Relaxed structures: ZnGa2O4

In ZnGa2O4, every Ga atom was replaced by Al or In. Each began in the structure of ZnGa2O4, and the atoms and the lattice relaxed within its symmetry.

ZnGa2O4 (Imma), relaxed in r2SCAN:
{"group": "Imma", "cell": {"a": 5.811, "b": 5.934, "c": 8.328}, "sites": [["Ga", "4a", 0, 0, 0], ["Ga", "4e", 0, 0.25, 0.6347], ["O", "8h", 0, 0.0049, 0.2354], ["O", "8i", 0.2353, 0.25, 0.998], ["Zn", "4c", 0.25, 0.25, 0.25]]}

ZnGa2O4 (Imma), relaxed in PBEsol:
{"group": "Imma", "cell": {"a": 5.815, "b": 5.946, "c": 8.341}, "sites": [["Ga", "4a", 0, 0, 0], ["Ga", "4e", 0, 0.25, 0.6351], ["O", "8h", 0, 0.0058, 0.2356], ["O", "8i", 0.2353, 0.25, 0.9983], ["Zn", "4c", 0.25, 0.25, 0.25]]}

ZnGa2O4 (Imma), relaxed in r2SCAN+D4:
{"group": "Imma", "cell": {"a": 5.793, "b": 5.918, "c": 8.307}, "sites": [["Ga", "4a", 0, 0, 0], ["Ga", "4e", 0, 0.25, 0.6346], ["O", "8h", 0, 0.0049, 0.2355], ["O", "8i", 0.2354, 0.25, 0.9981], ["Zn", "4c", 0.25, 0.25, 0.25]]}

ZnAl2O4 (Imma), relaxed in r2SCAN:
{"group": "Imma", "cell": {"a": 5.649, "b": 5.758, "c": 8.14}, "sites": [["Al", "4a", 0, 0, 0], ["Al", "4e", 0, 0.25, 0.6347], ["O", "8h", 0, 0.0042, 0.7677], ["O", "8i", 0.235, 0.25, 0.9938], ["Zn", "4c", 0.25, 0.25, 0.25]]}

ZnAl2O4 (Imma), relaxed in PBEsol:
{"group": "Imma", "cell": {"a": 5.654, "b": 5.768, "c": 8.16}, "sites": [["Al", "4a", 0, 0, 0], ["Al", "4e", 0, 0.25, 0.6348], ["O", "8h", 0, 0.0037, 0.7678], ["O", "8i", 0.2349, 0.25, 0.9939], ["Zn", "4c", 0.25, 0.25, 0.25]]}

ZnAl2O4 (Imma), relaxed in r2SCAN+D4:
{"group": "Imma", "cell": {"a": 5.635, "b": 5.744, "c": 8.122}, "sites": [["Al", "4a", 0, 0, 0], ["Al", "4e", 0, 0.25, 0.6346], ["O", "8h", 0, 0.0043, 0.7676], ["O", "8i", 0.2351, 0.25, 0.9939], ["Zn", "4c", 0.25, 0.25, 0.25]]}

ZnIn2O4 (Imma), relaxed in r2SCAN:
{"group": "Imma", "cell": {"a": 6.252, "b": 6.381, "c": 8.871}, "sites": [["In", "4a", 0, 0, 0], ["In", "4e", 0, 0.25, 0.3694], ["O", "8h", 0, 0.0228, 0.7577], ["O", "8i", 0.2344, 0.25, 0.9905], ["Zn", "4d", 0.25, 0.25, 0.75]]}

ZnIn2O4 (Imma), relaxed in PBEsol:
{"group": "Imma", "cell": {"a": 6.243, "b": 6.378, "c": 8.875}, "sites": [["In", "4a", 0, 0, 0], ["In", "4e", 0, 0.25, 0.3687], ["O", "8h", 0, 0.0239, 0.7577], ["O", "8i", 0.2351, 0.25, 0.9899], ["Zn", "4d", 0.25, 0.25, 0.75]]}

ZnIn2O4 (Imma), relaxed in r2SCAN+D4:
{"group": "Imma", "cell": {"a": 6.237, "b": 6.369, "c": 8.845}, "sites": [["In", "4a", 0, 0, 0], ["In", "4e", 0, 0.25, 0.3694], ["O", "8h", 0, 0.023, 0.7575], ["O", "8i", 0.2344, 0.25, 0.9905], ["Zn", "4d", 0.25, 0.25, 0.75]]}

ZnIn2O4 (Imma), held on the lattice of ZnGa2O4, relaxed in r2SCAN:
{"group": "Imma", "cell": {"a": 5.811, "b": 5.934, "c": 8.329}, "sites": [["In", "4a", 0, 0, 0], ["In", "4e", 0, 0.25, 0.6335], ["O", "8h", 0, 0.0271, 0.2443], ["O", "8i", 0.2411, 0.25, 0.0139], ["Zn", "4c", 0.25, 0.25, 0.25]]}

ZnIn2O4 (Imma), held on the lattice of ZnGa2O4, relaxed in PBEsol:
{"group": "Imma", "cell": {"a": 5.815, "b": 5.946, "c": 8.341}, "sites": [["In", "4a", 0, 0, 0], ["In", "4e", 0, 0.25, 0.6346], ["O", "8h", 0, 0.0282, 0.2444], ["O", "8i", 0.2417, 0.25, 0.014], ["Zn", "4c", 0.25, 0.25, 0.25]]}

ZnIn2O4 (Imma), held on the lattice of ZnGa2O4, relaxed in r2SCAN+D4:
{"group": "Imma", "cell": {"a": 5.794, "b": 5.918, "c": 8.307}, "sites": [["In", "4a", 0, 0, 0], ["In", "4e", 0, 0.25, 0.6337], ["O", "8h", 0, 0.0273, 0.2443], ["O", "8i", 0.2414, 0.25, 0.014], ["Zn", "4c", 0.25, 0.25, 0.25]]}
